Relaxed structures: InP/In0.5Al0.5As on InAs(110)

Each layer is strained to the substrate's lattice, and an alloy is one quasirandom cell.

Bulk In0.5Al0.5As, strained in its (110) plane (8 Al, 16 As and 8 In atoms), relaxed in r2SCAN+rVV10:
32
Lattice="8.6069 0 0 0 12.172 0 0 0 8.1285" pbc="T T T"
As 6.454 4.47 0.914
As 2.264 10.671 0.914
As 2.147 4.587 1.018
In 4.337 6.105 0.98
In 8.569 6.114 0.977
As 6.339 10.562 1.016
Al 4.335 12.092 0.982
In 8.573 12.086 0.981
As 4.304 1.314 3.047
As 8.493 7.746 3.047
In 2.19 2.964 3.087
In 6.421 2.954 3.084
In 2.186 9.148 3.084
Al 6.424 9.155 3.082
As 0.004 1.427 3.15
As 4.421 7.632 3.15
As 2.265 4.704 5.083
Al 4.335 6.127 5.115
In 8.573 6.115 5.116
As 6.453 10.673 5.082
Al 4.332 12.102 5.112
Al 8.575 12.117 5.114
As 6.339 4.587 5.187
As 2.15 10.781 5.186
As 8.496 1.54 7.006
As 4.305 7.746 7.006
As 4.418 1.428 7.11
In 2.186 2.967 7.077
Al 6.423 2.978 7.077
As 0.003 7.86 7.11
Al 2.183 9.178 7.078
Al 6.427 9.164 7.081

A superlattice of the two layers (16 Al, 32 As, 48 In and 32 P atoms), relaxed in r2SCAN:
128
Lattice="8.6069 0 0 0 12.172 0 0 0 32.5482" pbc="T T T"
P 6.454 4.505 0.916
P 2.158 10.604 0.948
P 6.449 10.575 0.933
P 2.15 4.581 1.028
In 4.315 6.042 0.966
In 8.593 6.043 0.998
In 4.319 12.082 0.978
In 8.591 12.082 0.971
P 0.001 1.476 3.013
P 4.303 1.481 3.015
In 2.15 2.963 3.027
In 6.457 2.958 2.989
P 4.309 7.567 3.032
In 2.152 9.038 3.003
In 6.455 9.039 3.009
P 8.601 7.568 3.058
P 6.456 4.515 5.041
P 2.153 10.61 5.042
P 6.455 10.615 5.044
P 2.152 4.518 5.073
In 0 5.992 5.081
In 4.305 5.993 5.063
In 0.002 12.086 5.056
In 4.303 12.089 5.061
P 0.001 1.478 7.097
P 4.304 1.475 7.11
In 2.154 2.95 7.106
In 6.455 2.951 7.086
P 0 7.571 7.107
P 4.305 7.568 7.095
In 2.154 9.043 7.085
In 6.455 9.047 7.089
P 2.154 4.527 9.136
P 6.455 4.523 9.124
In -0.001 5.999 9.14
In 4.306 6.001 9.135
P 2.153 10.609 9.125
P 6.456 10.607 9.137
In 0 12.083 9.136
In 4.306 12.084 9.157
P 0 1.485 11.169
P 4.305 1.483 11.204
In 2.153 2.957 11.17
In 6.456 2.959 11.165
P 0.001 7.56 11.18
P 4.305 7.564 11.177
In 2.152 9.037 11.159
In 6.457 9.039 11.179
P 2.158 4.512 13.215
P 6.452 4.516 13.211
In 0.002 5.993 13.223
In 4.304 5.991 13.215
P 2.153 10.624 13.181
P 6.456 10.624 13.21
In 0.001 12.088 13.207
In 4.304 12.086 13.25
P 8.604 1.488 15.241
In 2.166 2.93 15.244
In 6.443 2.926 15.232
P 0 7.628 15.213
P 4.306 7.595 15.224
In 2.17 9.07 15.216
In 6.441 9.073 15.254
P 4.31 1.416 15.36
As 2.15 4.591 17.299
As 6.456 4.551 17.31
In 4.322 6.126 17.32
In 8.586 6.133 17.282
As 2.259 10.741 17.273
Al 4.314 12.167 17.293
In 8.589 12.151 17.314
As 6.34 10.669 17.389
As 8.498 7.813 19.327
As 4.302 1.373 19.372
In 2.191 3.017 19.406
In 6.417 3.007 19.444
In 2.185 9.213 19.426
Al 6.421 9.222 19.412
As 0.002 1.492 19.482
As 4.415 7.696 19.464
Al 8.573 0.005 21.441
As 2.262 4.772 21.39
Al 4.333 6.194 21.434
In 8.571 6.186 21.41
As 6.453 10.73 21.416
Al 4.331 12.16 21.431
As 6.337 4.659 21.526
As 2.148 10.846 21.524
As 8.493 1.605 23.328
As 4.304 7.809 23.329
As 4.416 1.496 23.419
In 2.182 3.033 23.389
Al 6.422 3.043 23.41
As 0.002 7.918 23.419
Al 2.181 9.239 23.409
Al 6.427 9.224 23.407
As 6.453 4.533 25.377
In 4.335 6.167 25.43
In 8.568 6.176 25.42
As 2.263 10.734 25.371
In 8.574 12.15 25.429
Al 4.334 12.153 25.41
As 2.146 4.649 25.466
As 6.339 10.628 25.462
As 4.304 1.372 27.467
In 2.192 3.024 27.538
In 6.421 3.013 27.545
As 8.495 7.821 27.486
In 2.188 9.218 27.547
Al 6.423 9.222 27.525
As 0.005 1.486 27.601
As 4.422 7.701 27.597
As 2.262 4.78 29.525
In 8.573 6.185 29.548
As 6.455 10.724 29.532
Al 4.334 12.165 29.526
Al 8.576 0.005 29.564
As 6.345 4.661 29.636
Al 4.338 6.201 29.564
As 2.152 10.835 29.666
As 4.414 1.567 31.443
As 8.495 1.599 31.458
In 2.168 3.053 31.527
Al 6.436 3.079 31.549
As 4.305 7.789 31.48
Al 6.446 9.207 31.532
As 0.002 7.864 31.59
Al 2.163 9.22 31.566
